Relaxed surfaces of HfBa6CsRu4O18 (P3m1)

Miller indices refer to the conventional cell with roughly a = 5.9 Å, c = 15.3 Å. A slab's termination, or an adsorbate's site, needn't be the most stable one. Unless it was free, the lattice is the bulk crystal's, which may come from another functional.

A (11-20) slab (24 Ba, 4 Cs, 4 Hf, 72 O and 16 Ru atoms), relaxed in r2SCAN+rVV10 with the first 48 atoms held:
120
Lattice="10.158 0 0 0.0232 15.3605 0 0 0 28.1766" pbc="T T F"
O 3.354 1.113 12.621
Ba 8.471 1.375 12.621
Ru 1.7 2.203 12.621
O 0.199 3.428 12.621
Ba 5.089 3.732 12.621
Ru 1.702 4.906 12.621
O 3.29 5.835 12.621
Cs 8.473 6.229 12.621
Ba 5.088 7.674 12.621
O 6.869 9.529 12.621
Ba 1.706 9.859 12.621
Ru 8.473 10.501 12.621
Ba 5.091 11.731 12.621
O 10.065 11.871 12.621
Ru 8.484 13.103 12.621
Ba 1.716 14.007 12.621
O 6.821 14.166 12.621
Hf 5.103 15.335 12.621
O 2.451 3.428 13.922
O 0.907 5.834 13.997
O 9.273 9.529 14.01
O 7.689 11.869 13.998
O 0.87 1.115 14.059
O 5.949 1.115 14.117
O 4.248 14.171 14.11
O 9.327 14.171 14.067
O 5.986 5.834 14.18
O 4.194 9.529 14.167
O 2.61 11.869 14.179
O 7.53 3.428 14.255
O 8.433 1.113 15.556
Ba 3.392 1.375 15.556
Ru 6.779 2.203 15.556
O 5.278 3.428 15.556
Ba 0.01 3.732 15.556
Ru 6.781 4.906 15.556
O 8.369 5.835 15.556
Cs 3.394 6.229 15.556
Ba 10.166 7.674 15.556
O 1.79 9.529 15.556
Ba 6.785 9.859 15.556
Ru 3.394 10.501 15.556
Ba 10.17 11.731 15.556
O 4.986 11.871 15.556
Ru 3.405 13.103 15.556
Ba 6.795 14.007 15.556
O 1.742 14.166 15.556
Hf 0.024 15.335 15.556
O 5.975 5.861 8.059
O 4.364 9.359 8.45
O 2.641 11.904 8.502
O 7.638 3.596 8.641
O 9.232 13.96 8.609
O 0.943 1.509 8.658
Cs 3.506 6.507 9.33
Ru 6.759 5.123 9.419
O 8.338 6.1 9.463
Hf 0.023 0.033 9.562
O 5.314 3.421 9.623
Ru 3.45 10.366 9.631
Ba 0.034 7.692 9.728
Ba 0.194 11.935 9.732
Ba 3.231 1.429 9.773
O 1.803 9.467 9.781
O 4.969 11.774 9.783
Ru 3.355 13.062 9.801
Ba 6.981 14.022 9.799
O 1.768 14.249 9.837
O 8.383 1.131 9.857
Ru 6.85 2.33 9.854
Ba 10.015 3.584 9.859
Ba 6.573 9.714 9.884
O 5.977 5.936 10.864
O 4.3 14.228 11.048
O 5.894 1.117 11.124
O 7.521 3.533 11.142
O 4.222 9.425 11.107
O 2.675 11.844 11.124
O 0.939 5.853 11.17
O 9.209 9.48 11.153
O 7.702 11.851 11.194
O 0.832 1.082 11.338
O 2.438 3.435 11.286
O 9.342 14.193 11.312
O 5.912 1.082 16.839
O 7.517 3.435 16.891
O 4.263 14.193 16.864
O 2.442 3.531 17.033
O 6.017 5.852 17.007
O 4.13 9.48 17.024
O 2.623 11.851 16.982
O 0.815 1.117 17.053
O 9.3 9.425 17.069
O 7.755 11.844 17.053
O 9.38 14.227 17.129
O 0.897 5.938 17.313
O 3.304 1.131 18.319
Ru 1.772 2.331 18.322
Ba 4.937 3.583 18.317
Ba 1.495 9.714 18.291
O 6.847 14.248 18.34
Ba 8.309 1.429 18.404
Ba 5.113 7.692 18.449
O 6.882 9.467 18.396
O 10.048 11.774 18.394
Ba 5.272 11.935 18.444
Ru 8.434 13.062 18.376
Ba 1.902 14.022 18.377
Ru 8.529 10.366 18.546
Hf 5.102 0.033 18.614
O 0.237 3.423 18.555
O 3.258 6.104 18.715
Ru 1.679 5.125 18.759
Cs 8.584 6.507 18.846
O 6.023 1.509 19.519
O 2.562 3.597 19.534
O 4.154 13.96 19.568
O 9.444 9.359 19.727
O 7.721 11.903 19.675
O 0.893 5.864 20.117

A (10-12) slab (24 Ba, 4 Cs, 4 Hf, 72 O and 16 Ru atoms, net moment 1.7 μB), relaxed in r2SCAN+rVV10 with the first 60 atoms held:
120
Lattice="5.8693 0 0 0 18.4283 0 0 0 32.9993" pbc="T T F"
Ru 2.935 2.819 12.423
O 1.558 4.287 12.443
O 4.311 4.287 12.443
O 1.489 1.463 12.536
O 4.38 1.463 12.536
Hf 0 0.021 12.606
Ba 2.935 9.221 12.591
O 1.634 14.217 12.74
O 4.235 14.217 12.74
O 1.496 17.018 12.7
O 4.373 17.018 12.7
Ba 0 6.462 12.799
Ru 2.935 15.653 12.79
O 2.935 6.691 13.052
Ru 2.935 4.995 13.851
O 2.935 2.973 14.422
O 1.376 10.258 14.357
O 4.494 10.258 14.357
Ba 0 3.032 14.587
O 0 0.046 14.684
Ba 2.935 0.193 14.75
Ba 0 15.408 14.659
Ba 2.935 12.505 14.771
O 2.935 15.647 14.772
O 1.546 5.363 15.056
O 4.324 5.363 15.056
O 0 12.655 15.096
Ru 0 10.593 15.532
Cs 2.935 8.555 16.211
O 0 8.941 16.342
Ru 0 0.013 16.657
O 1.377 1.481 16.676
O 4.493 1.481 16.676
Ba 0 6.415 16.825
Hf 2.935 15.643 16.839
O 1.446 17.085 16.769
O 4.424 17.085 16.769
O 1.438 14.212 16.934
O 4.431 14.212 16.934
Ba 2.935 3.656 17.033
O 1.301 11.411 16.974
O 4.569 11.411 16.974
Ru 0 12.847 17.024
O 0 3.885 17.285
Ru 0 2.189 18.085
O 1.559 7.452 18.59
O 4.31 7.452 18.59
O 0 0.167 18.655
Ba 2.935 0.226 18.82
Ba 2.935 12.602 18.892
O 2.935 15.668 18.917
Ba 0 9.699 19.004
O 0 12.841 19.005
Ba 0 15.815 18.983
O 1.389 2.557 19.289
O 4.48 2.557 19.289
O 2.935 9.849 19.329
Ru 2.935 7.787 19.765
Cs 0 5.749 20.445
O 2.935 6.135 20.576
O 1.318 7.015 8.332
O 4.551 7.015 8.332
O 1.468 4.21 8.353
O 4.401 4.21 8.353
Ru 0 5.431 8.359
O 1.445 1.349 8.538
O 4.425 1.349 8.538
Hf 2.935 2.673 8.502
Ba 0 12.126 8.494
Ba 2.935 8.911 8.601
O 1.291 17.04 8.637
O 4.579 17.04 8.637
O 0 9.636 8.668
Ru 0 18.31 8.682
Ru 0 7.93 9.536
O 1.546 13.158 9.986
O 4.323 13.158 9.986
O 0 5.901 10.214
Ba 2.935 5.76 10.302
O 2.935 2.846 10.444
Ba 2.935 18.179 10.352
Ba 0 2.905 10.469
O 0 0.018 10.562
Ba 0 15.417 10.558
O 1.397 8.322 10.75
O 4.472 8.322 10.75
O 2.935 15.474 10.873
Ru 2.935 13.453 11.219
O 2.935 11.774 11.964
Cs 0 11.514 12.08
O 1.516 14.268 20.937
O 4.354 14.268 20.937
Ru 2.935 15.625 20.862
O 1.58 17.104 20.952
O 4.29 17.104 20.952
Ba 2.935 3.585 21.064
Hf 0 12.858 21.128
O 1.602 8.53 21.238
O 4.268 8.53 21.238
O 1.477 11.405 21.212
O 4.392 11.405 21.212
Ba 0 0.827 21.319
Ru 2.935 10.024 21.301
O 2.935 1.138 21.617
Ru 2.935 17.853 22.438
O 2.935 15.761 22.829
Ba 0 9.782 22.912
O 1.417 4.639 23.036
O 4.453 4.639 23.036
Ba 2.935 7.027 23.028
Ba 2.935 12.946 22.989
Ba 0 15.948 22.965
O 0 13.106 23.113
O 2.935 10.048 23.213
O 1.488 18.217 23.508
O 4.381 18.217 23.508
O 0 6.971 23.874
Ru 0 5.152 24.068
Cs 2.935 2.157 24.722
O 0 4.365 25.599

A (01-11) slab (36 Ba, 6 Cs, 6 Hf, 108 O and 24 Ru atoms), relaxed in r2SCAN+rVV10 with the first 70 atoms held:
180
Lattice="11.7317 0 0 -2.9162 16.183 0 0 0 31.3342" pbc="T T F"
Cs 2.932 9.646 13.014
Cs 8.797 9.646 13.014
O -0.002 9.304 13.238
O 5.864 9.304 13.238
Hf -0.006 3.175 13.371
Hf 5.86 3.175 13.371
O 2.93 13.282 13.497
O 8.796 13.282 13.497
Ba 0.002 13.625 13.482
Ba 5.868 13.625 13.482
Ba 2.931 5.038 14.541
Ba 8.796 5.038 14.541
Ba 2.933 15.935 14.5
Ba 8.799 15.935 14.5
O 1.482 2.336 14.555
O 4.375 2.342 14.555
O 7.348 2.336 14.555
O 10.24 2.342 14.555
O 0.006 16.1 14.559
O 5.872 16.1 14.559
O -0.002 4.802 14.655
O 5.864 4.802 14.655
O -1.303 7.284 14.79
O 1.298 7.284 14.791
O 4.563 7.284 14.79
O 7.164 7.284 14.791
Ru -0.002 8.924 15.038
Ru 5.864 8.924 15.038
O -1.378 10.054 15.499
O 1.373 10.055 15.5
O 4.488 10.054 15.499
O 7.239 10.055 15.5
Ru 2.922 1.589 15.679
Ru 8.787 1.589 15.679
Ba 2.93 12.084 15.775
Ba 8.796 12.084 15.775
Ru -0.003 6.358 15.888
Ru 5.863 6.358 15.888
O -1.393 14.125 16.037
O 1.383 14.125 16.038
O 4.473 14.125 16.037
O 7.249 14.125 16.038
Ru -0.005 15.3 16.493
Ru 5.861 15.3 16.493
O 1.545 0.667 16.822
O 4.29 0.668 16.818
O 7.41 0.667 16.822
O 10.156 0.668 16.818
O 2.928 3.13 16.931
O 8.794 3.13 16.931
O -0.003 7.993 16.929
O 5.863 7.993 16.929
Ba -0.009 2.98 17.005
Ba 5.857 2.98 17.005
O 1.43 5.584 17.017
O 4.425 5.586 17.019
O 7.295 5.584 17.017
O 10.291 5.586 17.019
Ba 2.932 8.343 17.017
Ba 8.798 8.343 17.017
Cs -0.005 11.245 17.837
Cs 5.861 11.245 17.837
O 2.928 10.904 18.062
O 8.794 10.904 18.062
Hf 2.924 4.775 18.195
Hf 8.789 4.775 18.195
O -0.006 14.882 18.321
O 5.86 14.882 18.321
Ba 2.932 15.225 18.305
Ba 8.797 15.225 18.305
Cs 0.002 7.146 8.03
Cs 5.867 7.146 8.03
O 2.935 7.22 8.339
O 8.801 7.22 8.339
O 2.937 14.518 9.836
O 8.802 14.518 9.836
O 1.381 0.791 9.873
O 4.468 0.793 9.868
O 7.247 0.791 9.873
O 10.334 0.793 9.868
Ba 0.003 3.215 9.861
Ba 5.869 3.215 9.861
Ba 0.005 14.701 9.855
Ba 5.871 14.701 9.855
O 1.574 5.66 10.016
O 4.293 5.659 10.016
O 7.44 5.66 10.016
O 10.159 5.659 10.016
O 2.929 3.223 10.058
O 8.795 3.222 10.058
Ru 2.932 7.338 10.091
Ru 8.798 7.338 10.091
O 1.568 8.496 10.439
O 4.297 8.498 10.438
O 7.434 8.496 10.439
O 10.163 8.498 10.438
Ru 5.855 0.034 10.809
Ru 11.72 0.034 10.809
Ba 0.001 10.495 10.883
Ba 5.866 10.495 10.883
Ru 2.934 4.748 11.039
Ru 8.8 4.748 11.039
O -1.481 12.495 11.265
O 1.476 12.505 11.259
O 4.385 12.495 11.265
O 7.342 12.505 11.259
Ru 2.934 13.598 11.652
Ru 8.8 13.598 11.652
O 2.933 6.601 11.944
O 8.799 6.601 11.943
O -1.57 15.178 12.002
O 1.578 15.185 12.003
O 4.296 15.178 12.002
O 7.444 15.185 12.003
Ba 2.925 1.421 12.11
Ba 8.791 1.42 12.11
O -0.007 1.563 12.137
O 5.859 1.563 12.137
Ba 0.001 6.692 12.135
Ba 5.867 6.692 12.135
O 1.482 4.069 12.264
O 4.383 4.067 12.257
O 7.348 4.069 12.264
O 10.249 4.067 12.257
Ba -0.011 6.671 19.233
Ba 5.855 6.671 19.233
Ba 2.917 1.324 19.255
Ba 8.782 1.324 19.255
O -0.017 1.476 19.394
O 5.849 1.476 19.394
O 1.448 3.923 19.394
O 4.405 3.922 19.39
O 7.314 3.923 19.394
O 10.271 3.922 19.39
O 2.928 6.353 19.542
O 8.794 6.353 19.542
O 1.611 8.889 19.606
O 4.24 8.893 19.607
O 7.477 8.889 19.606
O 10.106 8.893 19.607
Ru 2.927 10.528 19.88
Ru 8.793 10.528 19.88
O -1.54 11.643 20.402
O 1.527 11.642 20.4
O 4.326 11.643 20.402
O 7.393 11.642 20.4
Ru -0.012 3.111 20.495
Ru 5.853 3.111 20.495
Ba -0.006 13.671 20.561
Ba 5.86 13.671 20.561
Ru 2.927 7.946 20.768
Ru 8.793 7.946 20.768
O -1.512 15.707 20.969
O 1.512 15.695 20.967
O 4.354 15.707 20.969
O 7.378 15.695 20.967
Ru -0.024 0.69 21.421
Ru 5.842 0.69 21.421
Ba -0.006 9.79 21.5
Ba 5.86 9.79 21.5
O 1.398 2.243 21.602
O 4.422 2.229 21.592
O 7.264 2.243 21.602
O 10.288 2.229 21.592
Ba 2.923 4.503 21.604
Ba 8.788 4.503 21.604
O 2.928 9.562 21.738
O 8.794 9.562 21.738
O -0.038 4.651 21.818
O 5.828 4.651 21.818
O 1.498 7.111 22.004
O 4.371 7.121 21.991
O 7.364 7.111 22.004
O 10.236 7.121 21.991
Hf -0.004 6.279 22.78
Hf 5.861 6.279 22.78
Ba 2.912 0.598 22.912
Ba 8.778 0.598 22.912
O -0.023 0.364 23.214
O 5.843 0.364 23.214

A (11-20) slab (24 Ba, 4 Cs, 4 Hf, 72 O and 16 Ru atoms), relaxed in r2SCAN+rVV10:
120
Lattice="10.158 0 0 0.0232 15.3605 0 0 0 28.0749" pbc="T T F"
O 6.288 6.082 7.708
O 7.715 3.626 8.374
O 4.236 9.37 8.493
O 2.546 11.792 8.47
O 4.178 14.259 8.491
O 5.887 1.328 8.581
Ru 6.806 5.337 9.17
Cs 3.513 6.529 9.209
O 8.572 1.066 9.3
Ru 6.938 2.403 9.518
O 1.584 14.223 9.487
O 8.51 5.778 9.563
Ba 0.021 7.658 9.584
Ru 3.316 13.123 9.612
O 5.646 3.976 9.738
Ru 3.329 10.383 9.696
Ba 3.566 1.218 9.777
O 1.721 9.405 9.808
O 4.825 11.861 9.797
Ba 6.533 14.168 9.77
Ba 10.022 3.621 9.924
Ba 6.451 9.492 9.857
Ba 0.191 11.645 9.856
Hf 10.12 15.322 9.887
O 6.13 6.634 10.369
O 1.017 5.823 10.925
O 9.079 9.409 10.88
O 9.191 14.11 11.012
O 0.783 1.156 11.09
O 7.717 3.113 11.063
O 2.493 3.403 11.111
O 2.491 11.825 11.06
O 7.661 11.784 11.075
O 5.851 1.125 11.17
O 4.123 9.485 11.191
O 4.072 14.201 11.157
O 3.456 5.768 12.294
Ru 1.836 4.902 12.389
Ru 8.441 10.4 12.434
Ru 1.695 2.244 12.543
O 0.22 3.502 12.535
O 6.799 9.466 12.487
O 10.038 11.715 12.479
Ru 8.401 12.978 12.518
O 3.271 1.098 12.578
Ba 5.175 3.624 12.619
Cs 8.484 6 12.566
Ba 5.001 11.68 12.637
O 6.682 14.085 12.57
Hf 5.066 15.318 12.644
Ba 8.353 1.277 12.716
Ba 5.111 7.584 12.666
Ba 1.746 9.705 12.685
Ba 1.727 13.87 12.695
O 1.067 5.939 13.735
O 9.291 9.32 13.735
O 2.522 3.542 13.793
O 7.684 11.685 13.885
O 9.245 14.116 13.939
O 0.788 1.147 14.009
O 5.866 1.147 14.067
O 4.166 14.116 14.137
O 2.604 11.686 14.19
O 7.601 3.543 14.283
O 6.144 5.939 14.34
O 4.212 9.32 14.338
Ba 3.274 1.277 15.361
Ba 0.031 7.584 15.408
Ba 6.826 9.704 15.389
Ba 10.079 11.681 15.438
Ba 6.806 13.87 15.381
Hf 10.145 15.319 15.432
O 8.351 1.099 15.498
Ru 6.773 2.244 15.532
O 5.299 3.502 15.539
Ba 0.095 3.626 15.458
Cs 3.405 5.999 15.509
O 1.603 14.086 15.507
O 1.719 9.466 15.587
Ru 3.362 10.4 15.64
O 4.958 11.715 15.596
Ru 3.322 12.978 15.557
Ru 6.914 4.902 15.686
O 8.534 5.77 15.78
O 0.772 1.126 16.906
O 9.201 9.486 16.884
O 9.152 14.202 16.919
O 5.862 1.155 16.985
O 2.636 3.116 17.012
O 7.571 3.403 16.964
O 2.581 11.783 17
O 7.569 11.825 17.015
O 4.112 14.108 17.065
O 6.095 5.824 17.15
O 3.999 9.409 17.194
O 1.05 6.631 17.704
Ba 4.943 3.62 18.15
Ba 1.371 9.493 18.217
Ba 5.27 11.645 18.219
Hf 5.04 15.322 18.188
Ba 8.644 1.218 18.296
O 0.564 3.974 18.339
O 6.799 9.404 18.267
O 9.903 11.861 18.279
Ba 1.454 14.168 18.307
Ru 8.407 10.382 18.378
O 3.431 5.777 18.513
Ba 5.098 7.658 18.489
Ru 8.395 13.123 18.463
Ru 1.859 2.402 18.557
O 6.663 14.223 18.589
O 3.492 1.067 18.773
Ru 1.726 5.336 18.904
Cs 8.591 6.528 18.865
O 0.808 1.327 19.494
O 9.314 9.37 19.581
O 7.625 11.792 19.605
O 9.257 14.259 19.585
O 2.636 3.625 19.701
O 1.208 6.081 20.365

A (01-12) slab (24 Ba, 4 Cs, 4 Hf, 72 O and 16 Ru atoms, net moment 1.2 μB), relaxed in r2SCAN+rVV10 with the first 64 atoms held:
120
Lattice="5.8693 0 0 0 18.4026 0 0 0 33.3375" pbc="T T F"
O 1.634 4.083 12.429
O 4.235 4.083 12.429
O 1.559 1.224 12.465
O 4.31 1.224 12.465
Ru 2.935 2.436 12.618
Hf 2.935 8.413 12.722
Ba 0 17.596 12.729
Ru 2.935 14.304 12.872
O 1.558 12.731 12.971
O 4.311 12.731 12.971
O 1.546 15.556 13.005
O 4.324 15.556 13.005
Ba 0 10.454 13.402
O 2.935 10.335 13.512
O 1.438 7.94 14.075
O 4.431 7.94 14.075
Ru 2.935 12.138 14.314
O 2.935 2.535 14.455
Cs 0 2.264 14.758
Ba 2.935 5.282 14.799
O 0 5.64 14.789
O 2.935 14.037 14.955
Ba 0 14.212 14.966
O 0 17.029 15.237
Ba 2.935 16.707 15.349
Ru 0 7.488 15.367
O 1.489 11.711 15.606
O 4.38 11.711 15.606
O 0 9.309 16.148
Ba 2.935 9.112 16.324
O 1.376 4.021 16.705
O 4.494 4.021 16.705
O 1.301 6.88 16.669
O 4.569 6.88 16.669
Ru 0 5.233 16.857
Ba 2.935 1.991 16.968
Hf 0 11.21 16.961
Ru 0 17.101 17.111
O 1.377 15.528 17.211
O 4.493 15.528 17.211
O 1.389 18.353 17.244
O 4.48 18.353 17.244
Ba 2.935 13.251 17.642
O 0 13.133 17.751
O 1.496 10.737 18.314
O 4.373 10.737 18.314
Ru 0 14.935 18.554
O 0 5.333 18.694
Cs 2.935 5.061 18.998
Ba 0 8.079 19.038
O 2.935 8.437 19.028
O 0 16.834 19.194
Ba 2.935 17.009 19.205
O 2.935 1.424 19.477
Ba 0 1.102 19.588
Ru 2.935 10.286 19.606
O 1.446 14.508 19.846
O 4.424 14.508 19.846
O 2.935 12.107 20.387
Ba 0 11.909 20.563
O 1.559 6.818 20.944
O 4.31 6.818 20.944
O 1.634 9.677 20.908
O 4.235 9.677 20.908
O 1.462 17.018 7.431
O 4.426 16.778 7.886
Ba 2.766 14.767 8.444
Ru 0.105 17.325 8.478
Hf 5.86 5.763 8.686
O 1.284 10.06 8.824
O 4.431 10.06 8.848
Ru 5.755 11.631 8.838
O 4.414 12.883 8.751
O 1.242 12.892 8.869
O 5.848 7.589 9.142
O 0.048 0.536 9.229
Ba 2.898 7.992 9.253
O 1.483 5.164 9.663
O 4.377 5.155 9.665
O 0.488 16.342 9.955
Ru 5.84 9.388 10.068
Cs 2.976 18.297 10.176
O 2.934 2.845 10.56
Ba 2.877 11.505 10.645
O 5.779 11.289 10.728
Ba 0.006 2.716 10.795
O 2.962 14.267 10.982
Ru 2.934 4.697 11.071
Ba 5.847 14.04 11.163
O 1.477 8.891 11.367
O 4.434 8.852 11.379
O 2.934 6.511 11.836
Ba 0 6.344 12.206
Ru 2.932 8.027 21.131
Hf 2.873 14.036 21.178
Ru 2.929 1.432 21.343
Ba 5.84 4.763 21.342
O 1.562 2.724 21.387
O 1.518 18.357 21.371
O 4.339 18.353 21.385
O 4.293 2.73 21.479
O 2.924 15.929 21.941
Ba 5.855 16.113 21.884
O 4.6 13.611 22.436
O 1.571 13.409 22.611
Ru 2.919 17.795 22.792
O 2.929 8.216 22.969
Ba 2.876 10.933 23.082
Cs 5.861 8.121 23.294
O 2.909 1.292 23.432
Ba 5.86 1.32 23.395
O 0.166 11.206 23.479
Ba 2.749 3.908 23.561
O 0.407 3.886 23.781
Ru 5.642 12.937 23.827
O 1.534 17.245 23.865
O 4.275 17.213 23.888
Ba 2.879 14.95 24.594
O 4.053 12.562 24.738
O 0.404 14.104 24.981
